Relaxed point defects in ScLa3O6 (Ia-3)

Each is one defect in a periodic cell, named by the atoms that it adds and removes. Nearby atoms may have rearranged, and its site needn't be the most stable one. Unless it was free, the lattice is the bulk crystal's, which may come from another functional.

O in place of one La atom (La23O49Sc8, charge -2, atomic moments summing to 0.9 μB), loosely relaxed in r2SCAN:
80
Lattice="0 0 -11 0 11 0 11 0 0" pbc="T T T"
La 8.312 0.553 -10.955
La 8.28 5.864 -10.972
La 2.789 10.627 -10.955
La 5.466 2.76 -10.646
La 0.08 8.31 -10.517
O 9.435 2.284 -9.783
O 3.744 1.387 -9.654
O 7.106 4.196 -9.737
O 1.749 6.852 -9.699
O 1.337 3.754 -9.602
O 6.799 7.218 -9.585
O 4.283 9.238 -9.609
O 8.843 9.551 -9.55
O 6.839 1.336 -9.253
O 4.086 4.197 -9.272
O 1.567 9.561 -9.292
O 9.921 10.372 -9.326
O 9.615 6.858 -9.223
Sc 8.204 2.794 -8.252
La 5.156 0.002 -8.239
Sc 2.731 2.726 -8.22
La 0.376 5.498 -8.237
La 5.777 5.491 -8.235
Sc 2.764 8.27 -8.226
Sc 8.149 8.066 -8.029
O 1.52 1.426 -7.219
O 9.609 4.254 -7.25
O 4.09 6.826 -7.203
O 6.846 9.631 -7.24
O 4.26 1.778 -6.868
O 6.755 3.836 -6.855
O 1.346 7.259 -6.882
O 8.936 1.549 -6.788
O 1.738 4.15 -6.807
O 3.747 9.619 -6.809
O 7.124 6.828 -6.713
O 9.465 8.799 -6.717
La 10.923 2.612 -6.035
La 5.457 8.271 -5.787
La 8.346 10.61 -5.651
La 2.746 0.405 -5.539
La 8.273 5.129 -5.474
La 2.747 5.833 -5.472
La 5.573 2.727 -5.12
La 0.043 8.264 -5.136
O 7.337 1.36 -4.153
O 3.796 4.111 -4.193
O 1.314 1.753 -4.14
O 9.727 3.732 -4.137
O 9.267 6.888 -4.128
O 4.202 7.239 -4.064
O 6.883 9.25 -4.109
O 1.861 9.614 -4.135
O 9.698 9.727 -3.766
O 4.156 1.321 -3.727
O 6.934 4.167 -3.704
O 1.418 6.822 -3.707
Sc 2.776 2.732 -2.773
Sc 8.328 2.753 -2.776
La 0.432 0.006 -2.747
La 5.965 0.005 -2.747
La 5.18 5.497 -2.735
La 10.653 5.506 -2.736
Sc 2.781 8.267 -2.719
Sc 8.326 8.283 -2.736
O 9.687 1.343 -1.767
O 1.413 4.182 -1.778
O 6.944 6.846 -1.764
O 4.175 9.68 -1.756
O 6.879 1.804 -1.377
O 4.194 3.746 -1.412
O 1.857 1.387 -1.343
O 9.267 4.151 -1.347
O 3.812 6.884 -1.273
O 9.738 7.316 -1.329
O 1.363 9.215 -1.348
O 7.37 9.667 -1.301
La 5.579 8.283 -0.359
La 0.053 2.765 -0.337
La 2.755 5.145 -0.014

O in place of one Sc atom (La24O49Sc7, charge -1), loosely relaxed in r2SCAN:
80
Lattice="0 0 -11 0 11 0 11 0 0" pbc="T T T"
La 8.236 0.385 -10.951
La 8.424 5.837 -10.904
La 5.531 2.862 -10.699
O 0.089 5.075 -10.63
La 0.066 8.206 -10.614
O 4.219 1.139 -10.038
O 4.425 4.772 -9.843
O 9.334 9.684 -9.683
O 9.777 1.796 -9.575
O 7.442 4.139 -9.582
O 1.869 6.936 -9.599
O 6.924 7.272 -9.612
O 4.194 9.109 -9.59
O 1.386 9.731 -9.244
O 6.979 1.381 -9.14
O 9.642 6.945 -9.015
La 0.262 5.53 -8.322
La 5.878 5.57 -8.275
Sc 2.768 8.233 -8.26
La 5.194 10.948 -8.26
Sc 8.232 2.777 -8.241
Sc 8.249 8.259 -8.22
La 10.638 10.978 -8.249
O 1.502 2.823 -7.8
O 6.902 9.603 -7.435
O 1.693 1.5 -7.214
O 4.103 6.793 -7.179
O 9.644 4.216 -7.135
O 6.76 3.72 -6.868
O 9.669 9.313 -6.855
O 3.523 9.565 -6.863
O 9.299 1.363 -6.754
O 1.845 3.869 -6.832
O 7.23 6.936 -6.758
O 1.221 7.137 -6.833
O 5.283 0.524 -5.968
La 5.429 8.337 -5.874
La 10.86 2.703 -5.685
La 8.083 10.664 -5.555
La 8.22 5.191 -5.469
La 2.734 5.863 -5.461
La 2.924 0.273 -5.316
La 5.588 2.66 -5.088
La 10.951 8.269 -5.128
O 3.748 4.069 -4.279
O 4.151 7.217 -4.17
O 1.794 9.612 -4.164
O 7.398 1.4 -4.089
O 1.283 1.622 -4.14
O 9.694 3.805 -4.087
O 9.232 6.899 -4.14
O 6.787 9.175 -4.082
O 9.571 9.726 -3.752
O 6.868 4.148 -3.749
O 1.35 6.825 -3.727
O 4.069 1.321 -3.525
La 5.141 5.456 -2.772
Sc 2.741 2.743 -2.726
Sc 8.217 2.751 -2.71
Sc 2.737 8.245 -2.746
Sc 8.229 8.258 -2.72
La 0.327 10.968 -2.7
La 5.875 10.98 -2.729
La 10.617 5.565 -2.643
O 1.356 4.096 -2.011
O 6.881 6.769 -1.753
O 4.132 9.597 -1.812
O 9.611 1.347 -1.715
O 4.102 3.729 -1.477
O 6.829 1.78 -1.372
O 9.054 4.099 -1.393
O 3.653 6.863 -1.403
O 9.633 7.415 -1.364
O 1.341 9.17 -1.392
O 7.222 9.626 -1.25
O 1.687 1.38 -1.231
La 10.898 2.843 -0.425
La 5.516 8.149 -0.341
La 2.629 5.264 -0.154
La 2.815 10.628 -0.027

O in place of one Sc atom (La24O49Sc7, charge -3), loosely relaxed in r2SCAN:
80
Lattice="0 0 -11 0 11 0 11 0 0" pbc="T T T"
La 8.474 5.819 -10.9
La 5.571 2.843 -10.736
O 0.14 5.026 -10.589
La 0.072 8.185 -10.564
O 4.327 1.037 -10.22
O 4.339 4.624 -9.757
O 9.87 1.753 -9.655
O 7.389 4.158 -9.665
O 9.278 9.634 -9.658
O 1.895 6.954 -9.581
O 6.906 7.255 -9.617
O 4.188 9.077 -9.587
O 7.021 1.373 -9.273
O 1.397 9.757 -9.168
O 9.628 6.915 -9.018
La 0.314 5.461 -8.271
La 5.847 5.54 -8.3
La 5.241 10.972 -8.329
Sc 8.22 2.79 -8.24
Sc 2.795 8.226 -8.206
Sc 8.241 8.237 -8.201
La 10.586 10.931 -8.169
O 1.349 3.148 -7.696
O 9.574 4.175 -7.227
O 4.105 6.758 -7.163
O 6.898 9.681 -7.239
O 9.005 1.398 -6.898
O 6.787 3.779 -6.925
O 9.585 9.094 -6.876
O 7.207 6.914 -6.785
O 1.31 7.265 -6.83
O 3.715 9.566 -6.824
O 4.495 1.352 -6.702
O 1.545 4.124 -6.578
O 0.402 0.085 -5.949
La 10.839 2.554 -5.781
La 5.479 8.286 -5.839
La 2.766 0.331 -5.496
La 8.279 5.193 -5.529
La 8.296 10.608 -5.463
La 2.727 5.882 -5.411
La 5.552 2.689 -5.179
La 0.121 8.462 -5.177
O 3.822 4.112 -4.268
O 7.322 1.354 -4.178
O 9.707 3.763 -4.154
O 9.28 6.932 -4.177
O 1.421 1.882 -4.081
O 4.219 7.207 -4.101
O 6.828 9.252 -4.088
O 2.04 9.615 -4.052
O 6.929 4.184 -3.792
O 4.157 1.294 -3.69
O 1.382 6.892 -3.709
O 9.634 9.679 -3.608
La 0.452 0.052 -2.802
Sc 2.805 2.774 -2.799
Sc 8.256 2.766 -2.794
La 5.881 0.01 -2.693
La 5.212 5.463 -2.75
La 10.65 5.563 -2.733
Sc 2.794 8.257 -2.709
Sc 8.326 8.254 -2.714
O 1.435 4.143 -2.011
O 9.682 1.367 -1.843
O 4.169 9.605 -1.751
O 6.954 6.77 -1.725
O 4.181 3.75 -1.484
O 9.096 4.107 -1.454
O 6.912 1.801 -1.428
O 9.707 7.367 -1.37
O 1.332 9.183 -1.366
O 1.744 1.379 -1.255
O 3.743 6.856 -1.338
O 7.278 9.63 -1.252
La 10.952 2.846 -0.462
La 5.563 8.172 -0.338
La 2.655 5.249 -0.133
La 8.328 0.402 -0.004
La 2.794 10.582 -0.013

O in place of one Sc atom (La24O49Sc7, charge -5), loosely relaxed in r2SCAN:
80
Lattice="0 0 -11 0 11 0 11 0 0" pbc="T T T"
La 8.235 0.285 -10.994
La 5.58 2.843 -10.732
La 0.009 8.235 -10.718
O 4.915 5.202 -10.345
O 4.129 1.255 -9.983
O 1.02 4.13 -9.749
O 1.721 6.948 -9.727
O 6.927 7.396 -9.68
O 4.198 9.222 -9.708
O 9.263 9.554 -9.711
O 9.767 1.597 -9.629
O 7.469 4.03 -9.636
O 1.373 9.763 -9.401
O 6.951 1.275 -9.28
O 9.625 6.785 -9.246
Sc 8.287 2.692 -8.26
Sc 8.228 8.209 -8.327
Sc 2.746 8.284 -8.309
La 5.201 10.972 -8.304
La 5.735 5.345 -8.184
La 0.269 5.579 -8.155
La 10.687 10.914 -8.192
O 4.118 6.945 -7.452
O 9.59 4.054 -7.406
O 6.9 9.543 -7.439
O 1.371 7.468 -6.971
O 1.255 1.023 -6.876
O 6.95 3.545 -6.884
O 9.637 9.173 -6.869
O 3.601 9.589 -6.948
O 9.225 1.293 -6.805
O 4.178 4.174 -6.825
O 7.186 6.773 -6.836
O 5.219 0.638 -6.074
La 5.426 8.257 -5.965
La 10.973 2.703 -5.805
O 0.636 4.932 -5.78
La 2.812 5.728 -5.656
La 8.263 5.038 -5.58
La 8.103 10.634 -5.583
La 2.842 0.268 -5.425
La 5.349 2.813 -5.274
La 0 8.181 -5.169
O 9.145 6.841 -4.225
O 4.165 7.178 -4.232
O 6.773 9.147 -4.159
O 1.758 9.619 -4.217
O 7.409 1.318 -4.075
O 1.278 1.725 -4.056
O 9.546 3.562 -4.105
O 3.548 4.116 -4.058
O 6.773 4.166 -3.827
O 9.575 9.646 -3.784
O 1.323 6.927 -3.596
O 4.034 1.369 -3.536
La 10.638 5.416 -2.904
La 0.289 0.01 -2.769
La 5.838 0.001 -2.818
Sc 8.215 2.67 -2.774
Sc 2.677 8.227 -2.791
Sc 8.192 8.189 -2.808
Sc 2.696 2.743 -2.719
La 5.041 5.422 -2.744
O 1.294 4.193 -1.781
O 6.842 6.77 -1.845
O 4.135 9.638 -1.825
O 9.556 1.289 -1.74
O 3.574 6.9 -1.457
O 6.787 1.755 -1.381
O 4.059 3.602 -1.416
O 9.179 4.131 -1.367
O 9.65 7.216 -1.429
O 1.29 9.263 -1.448
O 7.216 9.573 -1.351
O 1.605 1.373 -1.238
La 5.424 8.104 -0.363
La 10.919 2.806 -0.315
La 2.809 10.686 -0.083
La 2.701 5.202 -0.033
La 8.191 5.832 0

O in place of one Sc atom (La24O49Sc7, charge -2, atomic moments summing to 0.9 μB), loosely relaxed in r2SCAN:
80
Lattice="0 0 -11 0 11 0 11 0 0" pbc="T T T"
La 8.332 0.41 -10.995
La 8.449 5.831 -10.911
La 5.575 2.852 -10.739
O 0.121 5.076 -10.628
La 0.056 8.227 -10.591
O 4.379 1.004 -10.265
O 7.398 4.168 -9.651
O 4.326 4.615 -9.743
O 9.883 1.784 -9.624
O 1.877 6.982 -9.591
O 6.891 7.257 -9.607
O 4.174 9.086 -9.582
O 9.274 9.651 -9.643
O 7.038 1.386 -9.261
O 1.401 9.771 -9.14
O 9.622 6.926 -9.023
Sc 8.247 2.786 -8.254
La 0.28 5.546 -8.327
La 5.848 5.54 -8.289
La 5.245 10.979 -8.323
Sc 8.229 8.246 -8.191
Sc 2.804 8.252 -8.235
La 10.578 10.919 -8.148
O 1.382 3.01 -7.818
O 9.693 4.162 -7.187
O 4.095 6.766 -7.155
O 6.897 9.688 -7.233
O 9.006 1.405 -6.88
O 6.831 3.79 -6.915
O 9.581 9.081 -6.869
O 1.7 3.857 -6.796
O 7.207 6.909 -6.774
O 1.254 7.18 -6.813
O 3.709 9.569 -6.82
O 4.472 1.361 -6.705
O 0.331 0.084 -5.868
La 5.48 8.289 -5.841
La 10.786 2.516 -5.707
La 2.763 0.311 -5.476
La 8.298 5.201 -5.522
La 2.74 5.906 -5.402
La 8.298 10.602 -5.444
La 5.567 2.687 -5.192
La 0.094 8.432 -5.156
O 3.812 4.118 -4.301
O 7.323 1.359 -4.17
O 9.288 6.92 -4.16
O 1.429 1.906 -4.094
O 9.718 3.749 -4.131
O 4.196 7.201 -4.122
O 6.821 9.249 -4.075
O 2.027 9.601 -4.055
O 6.932 4.194 -3.803
O 4.155 1.287 -3.706
O 1.382 6.881 -3.701
O 9.625 9.67 -3.592
La 0.442 0.044 -2.814
Sc 2.803 2.778 -2.794
Sc 8.243 2.769 -2.774
La 5.224 5.473 -2.762
La 5.87 0.015 -2.683
La 10.649 5.582 -2.69
Sc 2.79 8.264 -2.71
Sc 8.304 8.269 -2.697
O 1.436 4.142 -1.998
O 9.689 1.376 -1.836
O 6.939 6.784 -1.723
O 4.156 9.615 -1.75
O 4.196 3.767 -1.5
O 6.913 1.805 -1.419
O 9.084 4.108 -1.444
O 9.689 7.388 -1.353
O 1.324 9.2 -1.37
O 1.746 1.388 -1.276
O 3.753 6.865 -1.343
O 7.281 9.643 -1.241
La 10.947 2.85 -0.468
La 5.555 8.192 -0.334
La 2.67 5.27 -0.151
La 2.79 10.605 -0.021

O in place of one Sc atom (La24O49Sc7, charge -4, atomic moments summing to 0.9 μB), loosely relaxed in r2SCAN:
80
Lattice="0 0 -11 0 11 0 11 0 0" pbc="T T T"
La 8.238 0.279 -10.988
La 5.59 2.855 -10.779
La 0.012 8.248 -10.739
O 4.871 5.197 -10.294
O 4.132 1.295 -9.983
O 1.013 4.15 -9.762
O 1.731 6.962 -9.742
O 4.214 9.238 -9.693
O 9.271 9.546 -9.714
O 9.763 1.61 -9.621
O 7.445 4.05 -9.638
O 6.901 7.283 -9.631
O 1.387 9.771 -9.399
O 6.946 1.289 -9.277
O 9.636 6.786 -9.264
Sc 8.28 2.687 -8.271
Sc 8.238 8.198 -8.327
Sc 2.737 8.297 -8.33
La 5.202 10.996 -8.305
La 5.794 5.408 -8.206
La 0.258 5.609 -8.176
La 10.679 10.913 -8.192
O 6.888 9.534 -7.506
O 9.588 4.049 -7.432
O 4.093 6.889 -7.416
O 1.353 7.503 -6.975
O 3.599 9.596 -6.968
O 1.252 1.005 -6.867
O 6.885 3.565 -6.89
O 9.601 9.166 -6.878
O 9.221 1.311 -6.796
O 7.2 6.767 -6.836
O 3.935 4.014 -6.602
O 5.363 0.48 -5.971
La 5.429 8.307 -5.978
La 0 2.723 -5.831
O 0.456 5.079 -5.679
La 8.323 5.031 -5.585
La 2.688 5.889 -5.578
La 8.055 10.657 -5.603
La 2.849 0.263 -5.416
La 5.496 2.691 -5.151
La 10.934 8.191 -5.159
O 3.594 4.101 -4.215
O 9.117 6.837 -4.211
O 4.134 7.252 -4.239
O 6.785 9.113 -4.152
O 1.749 9.639 -4.23
O 7.386 1.332 -4.073
O 1.305 1.749 -4.078
O 9.567 3.505 -4.114
O 6.823 4.145 -3.789
O 9.566 9.653 -3.784
O 1.353 6.933 -3.619
O 4.06 1.353 -3.524
La 10.662 5.393 -2.95
La 0.285 0.021 -2.793
Sc 8.236 2.673 -2.754
La 5.068 5.473 -2.801
Sc 8.198 8.18 -2.802
Sc 2.693 8.264 -2.785
La 5.85 10.934 -2.8
Sc 2.689 2.717 -2.734
O 1.31 4.178 -1.826
O 6.832 6.751 -1.831
O 4.126 9.624 -1.805
O 9.579 1.272 -1.717
O 4.094 3.68 -1.515
O 3.592 6.898 -1.473
O 1.292 9.298 -1.453
O 6.797 1.725 -1.379
O 9.202 4.103 -1.378
O 9.669 7.207 -1.441
O 1.66 1.397 -1.286
O 7.212 9.546 -1.326
La 10.942 2.791 -0.323
La 5.417 8.071 -0.327
La 2.69 5.207 -0.076
La 2.813 10.698 -0.082
La 8.224 5.821 -0.028

La in place of one O atom (La25O47Sc8, charge +1, atomic moments summing to 0.8 μB), loosely relaxed in r2SCAN:
80
Lattice="0 0 -11 0 11 0 11 0 0" pbc="T T T"
La 5.554 2.769 -10.955
La 2.777 5.195 -10.961
La 0.006 8.228 -10.72
O 9.825 1.686 -9.653
O 1.659 6.825 -9.697
O 6.914 7.576 -9.69
O 4.082 8.855 -9.698
O 9.346 9.639 -9.714
O 1.215 3.778 -9.619
O 7.175 4.014 -9.357
O 3.838 1.419 -9.26
O 9.567 6.799 -9.326
O 1.433 9.678 -9.342
O 7.018 1.302 -9.066
O 4.033 4.12 -8.975
La 5.235 10.497 -8.539
Sc 8.625 2.63 -8.409
La 5.804 5.891 -8.408
Sc 2.391 2.847 -8.315
Sc 2.675 8.208 -8.276
Sc 8.316 8.276 -8.284
La 0.223 5.562 -8.236
La 10.766 10.909 -8.242
La 5.495 2.649 -7.917
O 4.08 6.902 -7.274
O 6.937 9.609 -7.341
O 1.458 1.32 -7.195
O 9.489 4.144 -7.231
O 3.651 9.626 -6.971
O 9.31 1.373 -6.886
O 7.299 6.929 -6.898
O 1.278 7.216 -6.913
O 9.719 9.259 -6.917
O 1.614 4.117 -6.84
O 6.063 4.255 -6.422
La 10.973 2.734 -5.78
La 5.476 8.3 -5.816
La 2.79 5.796 -5.56
La 8.211 10.683 -5.566
La 2.812 0.311 -5.472
La 8.122 5.172 -5.468
La -0.001 8.242 -5.175
La 5.497 2.784 -4.573
O 9.245 6.854 -4.251
O 4.191 7.252 -4.158
O 6.856 9.193 -4.152
O 1.79 9.633 -4.249
O 7.441 1.42 -4.104
O 1.302 1.731 -4.091
O 9.687 3.774 -4.102
O 3.592 4.108 -4.069
O 1.387 6.796 -3.815
O 9.635 9.694 -3.809
O 4.047 1.307 -3.513
O 6.948 4.203 -3.478
La 10.66 5.518 -2.77
Sc 2.735 8.226 -2.815
Sc 8.273 8.253 -2.828
La 0.346 10.967 -2.775
Sc 2.668 2.739 -2.708
Sc 8.349 2.747 -2.721
La 5.08 5.581 -2.687
La 5.908 10.917 -2.743
O 6.899 6.885 -1.913
O 4.116 9.597 -1.932
O 9.644 1.289 -1.73
O 1.385 4.209 -1.709
O 6.895 1.82 -1.427
O 4.123 3.654 -1.396
O 3.578 6.886 -1.403
O 9.657 7.225 -1.415
O 1.359 9.255 -1.419
O 7.415 9.6 -1.428
O 1.773 1.345 -1.249
O 9.251 4.134 -1.247
La 5.516 8.244 -0.495
La 0.015 2.747 -0.425
La 8.182 5.879 -0.078
La 2.826 10.604 -0.093
La 8.248 0.266 -0.013

La in place of one O atom (La25O47Sc8, charge +3, atomic moments summing to 0.8 μB), loosely relaxed in r2SCAN:
80
Lattice="0 0 -11 0 11 0 11 0 0" pbc="T T T"
La 2.684 5.173 -10.96
La 0.008 8.229 -10.724
O 4.375 1.066 -9.995
O 6.799 4.256 -9.733
O 6.884 7.524 -9.681
O 4.133 8.896 -9.659
O 9.357 9.622 -9.674
O 9.96 1.588 -9.602
O 1.09 3.885 -9.566
O 1.666 6.844 -9.646
O 9.549 6.822 -9.315
O 1.466 9.651 -9.324
O 7.171 1.385 -9.081
O 3.914 3.984 -9.081
La 5.241 10.498 -8.464
La 5.759 5.953 -8.381
Sc 8.776 2.47 -8.311
Sc 2.661 8.197 -8.266
Sc 8.324 8.284 -8.28
Sc 2.267 3.02 -8.175
La 0.156 5.643 -8.176
La 10.844 10.819 -8.182
La 5.56 2.698 -8.047
O 6.967 9.598 -7.307
O 1.489 1.375 -7.204
O 9.44 4.105 -7.236
O 4.024 6.898 -7.233
O 7.257 6.91 -6.882
O 1.264 7.299 -6.874
O 9.713 9.193 -6.878
O 3.72 9.662 -6.913
O 9.407 1.302 -6.826
O 1.525 4.197 -6.752
O 6.147 4.222 -6.543
La 5.479 8.284 -5.795
La 10.959 2.735 -5.7
La 8.116 5.174 -5.468
La 2.728 5.873 -5.503
La 8.236 10.628 -5.536
La 2.829 0.334 -5.446
La 10.982 8.246 -5.102
La 5.507 2.773 -4.697
O 9.188 6.857 -4.207
O 1.803 9.654 -4.243
O 7.423 1.405 -4.147
O 1.333 1.747 -4.09
O 9.641 3.775 -4.088
O 3.61 4.117 -4.131
O 4.149 7.306 -4.135
O 6.855 9.164 -4.128
O 1.377 6.83 -3.731
O 9.608 9.675 -3.731
O 4.085 1.344 -3.547
O 6.88 4.141 -3.51
La 5.049 5.594 -2.764
Sc 2.716 8.249 -2.776
Sc 8.278 8.231 -2.778
La 5.935 10.907 -2.789
La 0.37 10.983 -2.762
Sc 8.335 2.719 -2.732
Sc 2.673 2.771 -2.731
La 10.616 5.518 -2.744
O 4.13 9.651 -1.857
O 6.865 6.808 -1.802
O 9.666 1.289 -1.728
O 1.357 4.217 -1.719
O 6.921 1.663 -1.456
O 4.098 3.818 -1.435
O 9.645 7.246 -1.41
O 1.337 9.227 -1.444
O 1.787 1.393 -1.27
O 9.225 4.094 -1.251
O 3.661 6.875 -1.329
O 7.315 9.613 -1.344
La 5.505 8.242 -0.495
La 0.02 2.749 -0.408
La 5.531 2.753 -0.109
La 2.81 10.611 -0.091
La 8.341 0.275 -0.008
La 8.196 5.854 -0.038

La in place of one O atom (La25O47Sc8, charge +5), loosely relaxed in r2SCAN:
80
Lattice="0 0 -11 0 11 0 11 0 0" pbc="T T T"
La 5.512 2.872 -10.97
La 8.301 0.401 -10.935
La 10.934 8.285 -10.81
O 5.769 5.291 -10.732
O 4.494 0.879 -9.924
O 1.544 6.794 -9.817
O 3.958 8.763 -9.823
O 9.369 9.713 -9.653
O 1.186 3.922 -9.614
O 9.832 1.755 -9.469
O 6.732 7.828 -9.397
O 9.429 6.836 -9.346
O 1.408 9.65 -9.323
O 7.068 1.559 -9.134
O 4.075 3.797 -8.674
La 5.607 9.863 -8.741
Sc 2.454 8.05 -8.549
La 0.074 5.609 -8.252
La 5.591 5.87 -8.347
Sc 8.531 8.425 -8.339
La 10.879 0.004 -8.199
Sc 2.232 3.131 -8.163
Sc 8.544 2.534 -7.965
La 5.203 1.865 -7.884
O 4.055 7.303 -7.367
O 1.735 1.425 -7.201
O 9.507 4.167 -7.17
O 7.179 9.45 -7.151
O 1.249 7.25 -7.009
O 6.778 3.263 -6.889
O 9.866 9.285 -6.928
O 1.51 4.287 -6.751
O 9.493 1.341 -6.672
O 4.765 10.835 -6.645
O 6.654 6.484 -6.437
La 0.034 2.805 -5.624
La 2.779 5.955 -5.558
La 5.548 8.35 -5.642
La 8.135 5.086 -5.395
La 8.315 10.642 -5.449
La 2.845 0.289 -5.319
La 0.002 8.214 -5.162
La 5.613 2.711 -4.752
O 3.802 4.155 -4.332
O 9.223 6.847 -4.263
O 1.805 9.584 -4.282
O 1.359 1.708 -4.07
O 4.14 7.316 -4.117
O 7.395 1.361 -4.04
O 9.678 3.734 -3.988
O 6.898 9.288 -4.033
O 1.377 6.755 -3.823
O 9.665 9.653 -3.755
O 4.119 1.313 -3.611
O 6.873 4.085 -3.532
La 5.055 5.499 -2.772
Sc 2.703 8.211 -2.785
Sc 8.293 8.224 -2.84
Sc 2.655 2.679 -2.674
Sc 8.323 2.706 -2.661
La 10.655 5.517 -2.736
La 0.336 10.974 -2.738
La 5.93 10.932 -2.632
O 6.91 6.874 -2.076
O 4.126 9.562 -1.833
O 9.648 1.302 -1.681
O 1.373 4.187 -1.721
O 4.063 3.615 -1.499
O 1.306 9.238 -1.459
O 3.513 6.814 -1.446
O 9.601 7.254 -1.442
O 1.77 1.394 -1.255
O 6.898 1.791 -1.34
O 9.159 4.145 -1.161
O 7.218 9.623 -1.151
La 5.453 8.034 -0.574
La 10.974 2.773 -0.34
La 8.084 5.946 -0.184
La 2.771 5.156 -0.062
La 2.834 10.591 -0.084

La in place of one O atom (La25O47Sc8, charge -1, atomic moments summing to 0.8 μB), loosely relaxed in r2SCAN:
80
Lattice="0 0 -11 0 11 0 11 0 0" pbc="T T T"
La 2.748 5.22 -10.995
La 8.207 0.315 -10.945
La 5.498 2.769 -10.93
La 10.972 8.268 -10.733
O 1.629 6.871 -9.739
O 6.909 7.623 -9.733
O 4.062 8.852 -9.737
O 9.331 9.661 -9.7
O 9.736 1.719 -9.56
O 1.202 3.811 -9.624
O 7.107 4.087 -9.358
O 1.415 9.72 -9.356
O 3.825 1.45 -9.288
O 9.55 6.805 -9.35
O 6.913 1.308 -9.051
O 3.985 4.229 -9.082
La 5.721 5.984 -8.546
La 5.236 10.536 -8.529
Sc 2.408 2.879 -8.302
La 0.237 5.587 -8.251
Sc 2.655 8.247 -8.296
Sc 8.316 8.264 -8.281
La 10.752 10.951 -8.227
Sc 8.526 2.678 -8.139
La 5.456 2.772 -7.867
O 6.932 9.57 -7.352
O 4.045 6.937 -7.335
O 1.484 1.355 -7.199
O 9.607 4.187 -7.219
O 7.307 6.855 -6.989
O 3.596 9.631 -6.995
O 1.27 7.251 -6.924
O 9.695 9.256 -6.918
O 9.449 1.341 -6.777
O 1.603 4.173 -6.844
O 7.17 3.137 -6.505
La 5.481 8.284 -5.819
La 0.036 2.762 -5.743
La 2.805 5.805 -5.581
La 8.159 10.717 -5.57
La 2.86 0.309 -5.473
La 8.122 5.121 -5.497
La 10.981 8.25 -5.18
La 5.523 2.736 -4.679
O 9.253 6.836 -4.265
O 1.758 9.65 -4.258
O 4.126 7.34 -4.16
O 6.879 9.128 -4.15
O 1.331 1.736 -4.071
O 9.672 3.764 -4.08
O 3.548 4.121 -4.05
O 7.443 1.352 -4.002
O 1.363 6.799 -3.812
O 9.625 9.707 -3.814
O 4.081 1.361 -3.464
O 6.908 4.137 -3.474
La 10.641 5.511 -2.77
La 5.077 5.567 -2.756
Sc 2.719 8.234 -2.835
Sc 8.269 8.257 -2.827
La 5.903 10.92 -2.757
La 0.336 10.994 -2.775
Sc 8.319 2.729 -2.698
Sc 2.674 2.768 -2.703
O 6.901 6.875 -1.941
O 4.081 9.613 -1.938
O 9.633 1.287 -1.685
O 1.337 4.197 -1.699
O 6.894 1.849 -1.375
O 4.091 3.684 -1.39
O 3.569 6.894 -1.445
O 9.652 7.212 -1.412
O 1.326 9.285 -1.421
O 7.429 9.603 -1.42
O 1.732 1.358 -1.216
O 9.239 4.138 -1.23
La 5.497 8.253 -0.54
La 10.971 2.743 -0.354
La 8.162 5.862 -0.08
La 2.816 10.628 -0.09

La in place of one O atom (La25O47Sc8, charge +2, atomic moments summing to 0.3 μB), loosely relaxed in r2SCAN:
80
Lattice="0 0 -11 0 11 0 11 0 0" pbc="T T T"
La 5.528 2.754 -10.972
La 2.767 5.196 -10.98
La 0 8.229 -10.717
O 9.845 1.684 -9.652
O 1.67 6.824 -9.689
O 6.912 7.608 -9.691
O 4.077 8.852 -9.709
O 9.348 9.643 -9.697
O 1.201 3.787 -9.645
O 7.132 3.992 -9.294
O 9.564 6.8 -9.318
O 1.439 9.663 -9.319
O 3.865 1.413 -9.187
O 7.021 1.298 -9.049
O 4.033 4.119 -9.002
La 5.246 10.482 -8.553
Sc 8.655 2.621 -8.398
Sc 2.377 2.855 -8.368
La 5.789 5.926 -8.438
Sc 2.673 8.194 -8.273
Sc 8.327 8.288 -8.278
La 0.231 5.567 -8.234
La 10.782 10.906 -8.237
La 5.531 2.689 -7.919
O 4.072 6.896 -7.278
O 6.936 9.63 -7.284
O 1.494 1.334 -7.195
O 9.505 4.144 -7.229
O 9.334 1.38 -6.879
O 1.671 4.105 -6.864
O 7.304 6.924 -6.917
O 1.281 7.224 -6.906
O 9.726 9.263 -6.907
O 3.737 9.624 -6.935
O 6.01 4.292 -6.39
La 10.995 2.745 -5.778
La 5.506 8.26 -5.816
La 2.79 5.815 -5.552
La 2.808 0.277 -5.452
La 8.12 5.174 -5.482
La 8.238 10.677 -5.545
La 10.984 8.226 -5.169
La 5.513 2.811 -4.554
O 9.214 6.853 -4.25
O 1.767 9.629 -4.267
O 4.179 7.256 -4.151
O 6.832 9.24 -4.152
O 7.397 1.419 -4.121
O 1.302 1.705 -4.106
O 9.678 3.776 -4.109
O 3.586 4.094 -4.093
O 1.381 6.798 -3.809
O 9.627 9.687 -3.805
O 4.054 1.28 -3.597
O 6.943 4.195 -3.469
La 10.644 5.525 -2.767
Sc 2.729 8.22 -2.815
Sc 8.264 8.254 -2.822
La 0.345 10.96 -2.765
Sc 2.655 2.735 -2.725
Sc 8.353 2.749 -2.721
La 5.073 5.583 -2.692
La 5.909 10.925 -2.718
O 6.896 6.881 -1.924
O 4.1 9.608 -1.923
O 9.638 1.293 -1.746
O 1.382 4.198 -1.739
O 6.902 1.818 -1.426
O 4.108 3.628 -1.425
O 3.574 6.888 -1.405
O 9.64 7.23 -1.412
O 1.355 9.248 -1.419
O 7.409 9.601 -1.414
O 1.784 1.348 -1.258
O 9.243 4.135 -1.247
La 5.51 8.24 -0.511
La 0.013 2.744 -0.444
La 8.181 5.887 -0.082
La 2.806 10.587 -0.089
La 8.266 0.269 -0.004
